Relaxed structures from a DFT study of the ligand transfer F* + Hhfac → hfac* + HF, which hands hfac to a top Y atom (originally bonded to 8 F) on YF3(010)

They can include metastable forms and reference structures, such as a clean host or a free molecule. Learned potentials proposed many of the starting structures, and made any amorphous part.

A slab (C5F114H2O2Y36), relaxed in r2SCAN+rVV10 with the first 36 atoms held:
159
Lattice="13.0249 0 0 4.3416 12.7437 0 0 0 27.5" pbc="T T F"
F 1.567 1.014 6
F 5.909 1.014 6
F 10.25 1.014 6
F 4.946 4.2 6
F 9.287 4.2 6
F 13.629 4.2 6
F 5.909 7.386 6
F 10.25 7.386 6
F 14.592 7.386 6
F 4.946 10.572 6
F 9.287 10.572 6
F 13.629 10.572 6
F 3.89 0.137 7.216
F 8.231 0.137 7.216
F 12.573 0.137 7.216
F 2.623 3.323 7.216
F 6.965 3.323 7.216
F 11.306 3.323 7.216
F 3.889 6.509 7.216
F 8.231 6.509 7.216
F 12.573 6.509 7.216
F 6.965 9.695 7.216
F 11.306 9.695 7.216
F 15.648 9.695 7.216
Y 4.694 2.387 7.258
Y 9.035 2.386 7.258
Y 13.377 2.387 7.258
Y 6.161 5.572 7.258
Y 10.502 5.572 7.258
Y 14.844 5.572 7.258
Y 4.694 8.758 7.258
Y 9.035 8.758 7.258
Y 13.377 8.758 7.258
Y 6.161 11.944 7.258
Y 10.502 11.944 7.258
Y 14.844 11.944 7.258
F 1.618 1.058 8.571
F 5.962 1.056 8.57
F 10.304 1.058 8.57
F 4.896 4.243 8.569
F 9.235 4.244 8.572
F 13.575 4.245 8.574
F 5.96 7.428 8.571
F 10.3 7.427 8.579
F 14.644 7.432 8.57
F 4.894 10.615 8.571
F 9.233 10.617 8.569
F 13.578 10.61 8.573
F 3.817 2.142 9.385
F 8.162 2.141 9.387
F 12.505 2.143 9.395
F 2.698 5.332 9.383
F 7.034 5.327 9.393
F 11.373 5.329 9.404
F 3.824 8.515 9.39
F 8.156 8.517 9.385
F 12.502 8.506 9.401
F 7.029 11.703 9.39
F 11.375 11.691 9.389
F 15.72 11.7 9.388
Y 2.456 0.838 10.686
Y 6.806 0.823 10.678
Y 11.145 0.833 10.683
F 1.793 3.05 10.688
F 6.137 3.044 10.684
F 10.478 3.045 10.682
Y 4.056 4.017 10.676
Y 8.397 4.018 10.687
Y 12.728 4.02 10.695
F 4.72 6.236 10.687
F 9.057 6.236 10.693
F 13.404 6.23 10.695
Y 2.46 7.212 10.678
Y 6.804 7.204 10.681
Y 11.142 7.197 10.715
F 6.139 9.422 10.689
F 10.471 9.41 10.694
F 14.825 9.42 10.681
Y 4.052 10.393 10.684
Y 8.388 10.396 10.674
Y 12.734 10.378 10.692
F 4.716 12.608 10.687
F 9.057 12.603 10.675
F 13.402 12.597 10.682
F 3.827 2.137 11.967
F 8.162 2.131 11.962
F 12.5 2.143 11.989
F 2.684 5.324 11.951
F 7.037 5.33 11.982
F 11.379 5.322 12.006
F 3.828 8.517 11.979
F 8.175 8.513 11.963
F 12.499 8.509 11.998
F 7.027 11.707 11.978
F 11.376 11.687 11.975
F 15.717 11.698 11.975
F 5.956 1.037 12.787
F 1.611 1.067 12.807
F 10.303 1.056 12.789
F 9.235 4.236 12.798
F 13.571 4.237 12.819
F 4.88 4.256 12.788
F 5.987 7.441 12.801
F 14.658 7.443 12.796
F 4.883 10.624 12.803
F 9.224 10.629 12.789
F 13.584 10.597 12.801
F 10.304 7.407 12.852
F 8.221 0.134 14.125
Y 4.703 2.384 14.097
Y 9.002 2.366 14.093
Y 13.363 2.387 14.133
F 2.641 3.309 14.122
F 6.917 3.29 14.096
Y 6.172 5.569 14.107
Y 14.895 5.565 14.063
F 3.93 6.497 14.109
Y 4.696 8.761 14.109
Y 9.009 8.777 14.078
F 6.953 9.703 14.136
Y 10.505 11.937 14.11
Y 14.841 11.947 14.102
Y 6.155 11.956 14.113
F 3.884 0.14 14.158
F 12.571 0.145 14.162
F 11.29 3.322 14.159
Y 10.496 5.533 14.187
F 8.242 6.521 14.189
F 12.584 6.542 14.155
Y 13.385 8.757 14.156
F 11.298 9.69 14.152
F 15.646 9.693 14.186
F 9.133 4.158 15.333
F 1.56 1.022 15.384
F 5.916 1.007 15.364
F 10.226 1.006 15.36
F 4.95 4.204 15.366
F 13.743 4.215 15.392
F 14.693 7.34 15.351
F 5.904 7.388 15.372
F 10.199 7.481 15.444
F 4.953 10.573 15.375
F 9.273 10.57 15.363
F 13.605 10.62 15.354
H 11.496 7.597 16.281
O 11.397 5.347 16.359
O 12.314 8.073 16.625
F 11.991 2.784 16.863
C 12.216 5.139 17.245
F 14.66 9.154 17.437
C 13.023 7.443 17.538
C 12.369 3.691 17.772
C 13 6.134 17.9
F 13.619 3.417 18.151
C 13.938 8.417 18.277
H 13.669 5.826 18.69
F 11.57 3.551 18.844
F 13.18 9.247 19.011
F 14.773 7.781 19.104

A slab (C5F114H2O2Y36), relaxed in r2SCAN+rVV10 with the first 36 atoms held:
159
Lattice="13.0249 0 0 4.3416 12.7437 0 0 0 27.5" pbc="T T F"
F 1.567 1.014 6
F 5.909 1.014 6
F 10.25 1.014 6
F 4.946 4.2 6
F 9.287 4.2 6
F 13.629 4.2 6
F 5.909 7.386 6
F 10.25 7.386 6
F 14.592 7.386 6
F 4.946 10.572 6
F 9.287 10.572 6
F 13.629 10.572 6
F 3.89 0.137 7.216
F 8.231 0.137 7.216
F 12.573 0.137 7.216
F 2.623 3.323 7.216
F 6.965 3.323 7.216
F 11.306 3.323 7.216
F 3.889 6.509 7.216
F 8.231 6.509 7.216
F 12.573 6.509 7.216
F 6.965 9.695 7.216
F 11.306 9.695 7.216
F 15.648 9.695 7.216
Y 4.694 2.387 7.258
Y 9.035 2.386 7.258
Y 13.377 2.387 7.258
Y 6.161 5.572 7.258
Y 10.502 5.572 7.258
Y 14.844 5.572 7.258
Y 4.694 8.758 7.258
Y 9.035 8.758 7.258
Y 13.377 8.758 7.258
Y 6.161 11.944 7.258
Y 10.502 11.944 7.258
Y 14.844 11.944 7.258
F 1.617 1.057 8.572
F 5.963 1.056 8.571
F 10.303 1.058 8.571
F 4.894 4.243 8.568
F 9.234 4.244 8.571
F 13.575 4.245 8.572
F 5.959 7.429 8.571
F 10.303 7.429 8.575
F 14.644 7.431 8.571
F 4.893 10.615 8.571
F 9.234 10.617 8.569
F 13.577 10.61 8.576
F 3.818 2.14 9.384
F 8.165 2.14 9.389
F 12.502 2.143 9.391
F 2.696 5.332 9.384
F 7.032 5.328 9.39
F 11.372 5.328 9.401
F 3.821 8.513 9.394
F 8.157 8.517 9.386
F 12.505 8.508 9.403
F 7.03 11.702 9.389
F 11.378 11.693 9.394
F 15.719 11.701 9.388
Y 2.458 0.834 10.685
Y 6.809 0.824 10.681
Y 11.144 0.833 10.681
F 1.791 3.046 10.683
F 6.138 3.042 10.677
F 10.478 3.051 10.685
Y 4.056 4.014 10.672
Y 8.393 4.02 10.683
Y 12.729 4.019 10.687
F 4.717 6.235 10.691
F 9.058 6.233 10.688
F 13.402 6.229 10.688
Y 6.802 7.207 10.683
Y 11.146 7.203 10.704
Y 15.479 7.212 10.684
F 6.133 9.422 10.686
F 10.475 9.416 10.691
F 14.822 9.42 10.681
Y 4.049 10.391 10.685
Y 8.391 10.396 10.676
Y 12.735 10.375 10.703
F 4.713 12.606 10.688
F 9.058 12.604 10.679
F 13.402 12.599 10.691
F 2.684 5.318 11.949
F 3.822 2.136 11.967
F 8.16 2.144 11.972
F 12.501 2.142 11.982
F 7.029 5.329 11.976
F 11.387 5.329 12.004
F 3.812 8.518 11.987
F 8.171 8.52 11.964
F 12.493 8.504 12.01
F 7.025 11.702 11.977
F 11.38 11.693 11.981
F 15.708 11.699 11.974
F 5.959 1.045 12.791
F 1.614 1.06 12.803
F 10.307 1.071 12.791
F 4.888 4.235 12.784
F 9.236 4.247 12.799
F 13.575 4.235 12.805
F 10.295 7.412 12.818
F 14.635 7.433 12.806
F 5.983 7.453 12.799
F 4.878 10.619 12.805
F 9.227 10.633 12.789
F 13.579 10.584 12.813
F 8.226 0.159 14.126
Y 4.701 2.379 14.1
Y 9.019 2.384 14.102
Y 13.367 2.381 14.116
F 2.63 3.304 14.13
F 6.943 3.312 14.134
Y 14.9 5.549 14.057
Y 6.156 5.574 14.1
Y 10.493 5.56 14.146
F 3.945 6.47 14.072
Y 4.679 8.758 14.116
Y 9.014 8.777 14.085
F 6.949 9.701 14.145
F 11.295 9.699 14.15
Y 6.154 11.947 14.113
Y 10.51 11.938 14.113
Y 14.834 11.953 14.098
F 3.881 0.145 14.157
F 12.57 0.142 14.153
F 11.31 3.346 14.162
F 8.222 6.506 14.162
F 12.598 6.519 14.209
Y 13.367 8.754 14.208
F 15.632 9.705 14.201
F 14.804 7.336 15.327
F 13.577 10.652 15.35
F 1.553 1.018 15.381
F 5.913 1.008 15.369
F 10.244 1.024 15.361
F 4.934 4.199 15.362
F 9.231 4.183 15.361
F 13.694 4.208 15.383
F 5.883 7.385 15.375
F 10.199 7.447 15.37
F 4.946 10.572 15.376
F 9.269 10.58 15.36
H 11.549 6.723 16.532
O 11.441 5.733 16.676
O 12.67 8.018 16.708
F 11.74 3.107 16.962
F 14.912 9.384 17.312
C 12.41 5.328 17.464
C 13.486 7.477 17.469
C 12.266 3.882 17.914
C 13.398 6.133 17.932
C 14.672 8.293 18.023
F 2.765 7.556 18.074
F 13.44 3.372 18.283
H 14.15 5.732 18.594
F 11.44 3.844 18.973
F 14.368 8.662 19.283

A slab (C5F114H2O2Y36), relaxed in r2SCAN+rVV10 with the first 36 atoms held:
159
Lattice="13.0249 0 0 4.3416 12.7437 0 0 0 27.5" pbc="T T F"
F 1.567 1.014 6
F 5.909 1.014 6
F 10.25 1.014 6
F 4.946 4.2 6
F 9.287 4.2 6
F 13.629 4.2 6
F 5.909 7.386 6
F 10.25 7.386 6
F 14.592 7.386 6
F 4.946 10.572 6
F 9.287 10.572 6
F 13.629 10.572 6
F 3.89 0.137 7.216
F 8.231 0.137 7.216
F 12.573 0.137 7.216
F 2.623 3.323 7.216
F 6.965 3.323 7.216
F 11.306 3.323 7.216
F 3.889 6.509 7.216
F 8.231 6.509 7.216
F 12.573 6.509 7.216
F 6.965 9.695 7.216
F 11.306 9.695 7.216
F 15.648 9.695 7.216
Y 4.694 2.387 7.258
Y 9.035 2.386 7.258
Y 13.377 2.387 7.258
Y 6.161 5.572 7.258
Y 10.502 5.572 7.258
Y 14.844 5.572 7.258
Y 4.694 8.758 7.258
Y 9.035 8.758 7.258
Y 13.377 8.758 7.258
Y 6.161 11.944 7.258
Y 10.502 11.944 7.258
Y 14.844 11.944 7.258
F 1.617 1.057 8.571
F 5.963 1.057 8.57
F 10.304 1.058 8.572
F 4.895 4.243 8.569
F 9.237 4.243 8.574
F 13.575 4.244 8.575
F 5.959 7.427 8.571
F 10.302 7.426 8.577
F 14.645 7.431 8.57
F 4.892 10.617 8.57
F 9.234 10.617 8.569
F 13.578 10.612 8.573
F 3.816 2.141 9.383
F 8.165 2.144 9.391
F 12.505 2.144 9.4
F 2.696 5.329 9.384
F 7.037 5.324 9.391
F 11.373 5.329 9.403
F 3.821 8.515 9.388
F 8.157 8.514 9.384
F 12.504 8.508 9.399
F 7.03 11.7 9.387
F 11.378 11.695 9.388
F 15.717 11.702 9.392
Y 2.46 0.833 10.681
Y 6.806 0.827 10.677
Y 11.146 0.834 10.688
F 1.792 3.046 10.692
F 6.136 3.042 10.683
F 10.479 3.046 10.687
Y 4.054 4.014 10.675
Y 8.403 4.02 10.694
Y 12.728 4.024 10.697
F 4.719 6.232 10.684
F 9.057 6.234 10.692
F 13.405 6.232 10.692
Y 2.462 7.209 10.677
Y 6.803 7.201 10.679
Y 11.142 7.199 10.708
F 6.134 9.42 10.682
F 10.474 9.414 10.688
F 14.824 9.422 10.684
Y 4.05 10.393 10.683
Y 8.39 10.392 10.673
Y 12.736 10.383 10.691
F 4.714 12.609 10.687
F 9.06 12.602 10.675
F 13.404 12.601 10.687
F 3.83 2.131 11.964
F 8.164 2.136 11.97
F 12.494 2.151 11.999
F 2.688 5.326 11.957
F 7.034 5.32 11.977
F 11.379 5.33 12.008
F 3.827 8.515 11.974
F 8.162 8.515 11.962
F 12.501 8.513 11.992
F 7.029 11.7 11.973
F 11.378 11.692 11.973
F 15.714 11.701 11.982
F 5.968 1.045 12.79
F 1.614 1.055 12.796
F 10.307 1.06 12.806
F 4.881 4.246 12.787
F 9.259 4.227 12.82
F 13.573 4.243 12.816
F 5.975 7.435 12.794
F 10.298 7.428 12.824
F 14.656 7.441 12.793
F 4.883 10.625 12.798
F 9.229 10.626 12.783
F 13.58 10.602 12.811
F 3.887 0.143 14.145
F 8.229 0.117 14.143
Y 4.703 2.378 14.095
Y 9.006 2.367 14.101
Y 13.394 2.384 14.122
F 2.641 3.301 14.11
F 6.933 3.303 14.121
Y 6.156 5.569 14.102
Y 14.884 5.571 14.073
F 3.919 6.5 14.119
F 8.216 6.482 14.146
F 12.58 6.542 14.149
Y 13.375 8.745 14.139
Y 4.694 8.762 14.104
Y 9.002 8.775 14.086
F 6.941 9.701 14.135
Y 6.16 11.947 14.108
Y 10.503 11.934 14.106
Y 14.843 11.939 14.117
F 12.573 0.145 14.169
Y 10.486 5.594 14.2
F 11.309 9.71 14.163
F 15.653 9.69 14.163
F 11.333 3.327 14.256
F 1.582 1.014 15.375
F 5.915 1.006 15.366
F 10.219 1.005 15.377
F 9.198 4.14 15.379
F 4.937 4.197 15.365
F 13.755 4.205 15.392
F 5.904 7.389 15.367
F 14.66 7.35 15.36
F 10.129 7.465 15.385
F 4.945 10.575 15.372
F 9.258 10.584 15.354
F 13.645 10.566 15.389
O 11.421 5.288 16.409
H 11.594 3.581 16.499
F 12.362 7.943 16.727
O 12.031 2.855 17.024
C 12.048 5.657 17.413
C 12.051 7.163 17.774
C 12.664 3.418 18.017
F 1.405 1.893 18.175
F 10.838 7.508 18.206
C 12.706 4.757 18.288
F 12.933 7.426 18.744
C 13.408 2.399 18.87
H 13.247 5.113 19.147
F 12.596 1.399 19.218
F 13.89 2.962 19.983

A slab (C5F113HO2Y36), relaxed in r2SCAN+rVV10 with the first 36 atoms held:
157
Lattice="13.0249 0 0 4.3416 12.7437 0 0 0 27.5" pbc="T T F"
F 1.567 1.014 6
F 5.909 1.014 6
F 10.25 1.014 6
F 4.946 4.2 6
F 9.287 4.2 6
F 13.629 4.2 6
F 5.909 7.386 6
F 10.25 7.386 6
F 14.592 7.386 6
F 4.946 10.572 6
F 9.287 10.572 6
F 13.629 10.572 6
F 3.89 0.137 7.216
F 8.231 0.137 7.216
F 12.573 0.137 7.216
F 2.623 3.323 7.216
F 6.965 3.323 7.216
F 11.306 3.323 7.216
F 3.889 6.509 7.216
F 8.231 6.509 7.216
F 12.573 6.509 7.216
F 6.965 9.695 7.216
F 11.306 9.695 7.216
F 15.648 9.695 7.216
Y 4.694 2.387 7.258
Y 9.035 2.386 7.258
Y 13.377 2.387 7.258
Y 6.161 5.572 7.258
Y 10.502 5.572 7.258
Y 14.844 5.572 7.258
Y 4.694 8.758 7.258
Y 9.035 8.758 7.258
Y 13.377 8.758 7.258
Y 6.161 11.944 7.258
Y 10.502 11.944 7.258
Y 14.844 11.944 7.258
F 1.62 1.058 8.569
F 5.961 1.055 8.57
F 10.303 1.058 8.569
F 4.896 4.246 8.571
F 9.235 4.244 8.572
F 13.574 4.245 8.57
F 5.96 7.428 8.572
F 10.299 7.429 8.58
F 14.64 7.43 8.574
F 4.896 10.611 8.572
F 9.235 10.614 8.572
F 13.576 10.611 8.575
F 3.821 2.143 9.386
F 8.163 2.139 9.388
F 12.503 2.141 9.385
F 2.691 5.331 9.39
F 7.044 5.333 9.389
F 11.372 5.335 9.397
F 3.82 8.51 9.394
F 8.158 8.513 9.39
F 12.497 8.512 9.4
F 7.032 11.699 9.384
F 11.374 11.692 9.394
F 15.72 11.699 9.384
Y 2.461 0.835 10.681
Y 6.801 0.826 10.682
Y 11.146 0.833 10.675
F 1.793 3.045 10.677
F 6.135 3.044 10.674
F 10.479 3.05 10.68
Y 4.052 4.02 10.682
Y 8.389 4.016 10.679
Y 12.734 4.016 10.68
F 4.719 6.232 10.689
F 9.069 6.238 10.719
F 13.393 6.23 10.687
Y 6.802 7.202 10.686
Y 11.148 7.212 10.705
Y 15.473 7.206 10.695
F 6.143 9.417 10.694
F 10.466 9.411 10.705
F 14.821 9.421 10.682
Y 4.05 10.388 10.681
Y 8.387 10.394 10.677
Y 12.736 10.381 10.706
F 4.719 12.603 10.679
F 9.053 12.604 10.68
F 13.398 12.602 10.689
F 3.82 2.14 11.974
F 8.151 2.142 11.969
F 12.508 2.136 11.971
F 2.686 5.319 11.969
F 7.026 5.32 11.973
F 11.37 5.328 11.98
F 3.809 8.513 11.982
F 8.199 8.503 11.971
F 12.496 8.507 11.995
F 7.02 11.699 11.968
F 11.359 11.694 11.978
F 15.717 11.702 11.963
F 1.628 1.058 12.795
F 5.953 1.052 12.796
F 10.302 1.073 12.78
F 4.897 4.235 12.795
F 9.237 4.226 12.794
F 13.57 4.236 12.793
F 5.973 7.449 12.79
F 14.625 7.423 12.806
F 4.882 10.61 12.798
F 9.193 10.632 12.807
F 13.573 10.61 12.806
F 10.356 7.423 12.935
F 12.588 0.14 14.143
F 8.21 0.171 14.123
Y 4.695 2.385 14.111
Y 9.008 2.365 14.102
Y 13.389 2.381 14.108
F 2.624 3.31 14.146
F 11.315 3.322 14.141
Y 10.528 5.502 14.101
Y 6.16 5.58 14.108
Y 14.854 5.563 14.103
F 3.928 6.477 14.102
F 8.239 6.527 14.08
Y 4.664 8.751 14.109
Y 9.005 8.775 14.086
F 6.971 9.699 14.135
F 11.256 9.714 14.095
Y 6.157 11.941 14.105
Y 10.5 11.938 14.114
Y 14.853 11.961 14.087
F 3.892 0.12 14.161
F 6.958 3.322 14.151
F 12.575 6.454 14.2
Y 13.38 8.77 14.211
F 15.638 9.709 14.18
F 14.729 7.348 15.341
F 1.575 1.008 15.369
F 5.906 1.01 15.373
F 10.251 1.028 15.35
F 4.947 4.201 15.367
F 9.289 4.178 15.359
F 13.635 4.18 15.375
F 5.897 7.408 15.354
F 9.29 10.532 15.398
F 4.959 10.562 15.365
F 13.628 10.707 15.35
O 10.051 7.208 15.747
O 12.409 8.484 16.24
F 7.84 6.218 16.889
C 9.979 7.266 17.03
C 11.984 8.582 17.389
C 8.892 6.4 17.697
C 10.803 7.97 17.872
F 9.405 5.197 17.995
F 14.104 9.401 18.072
F 12.394 10.723 18.267
C 12.809 9.449 18.365
F 8.444 6.948 18.832
H 10.58 8.004 18.927
F 12.648 9.062 19.64
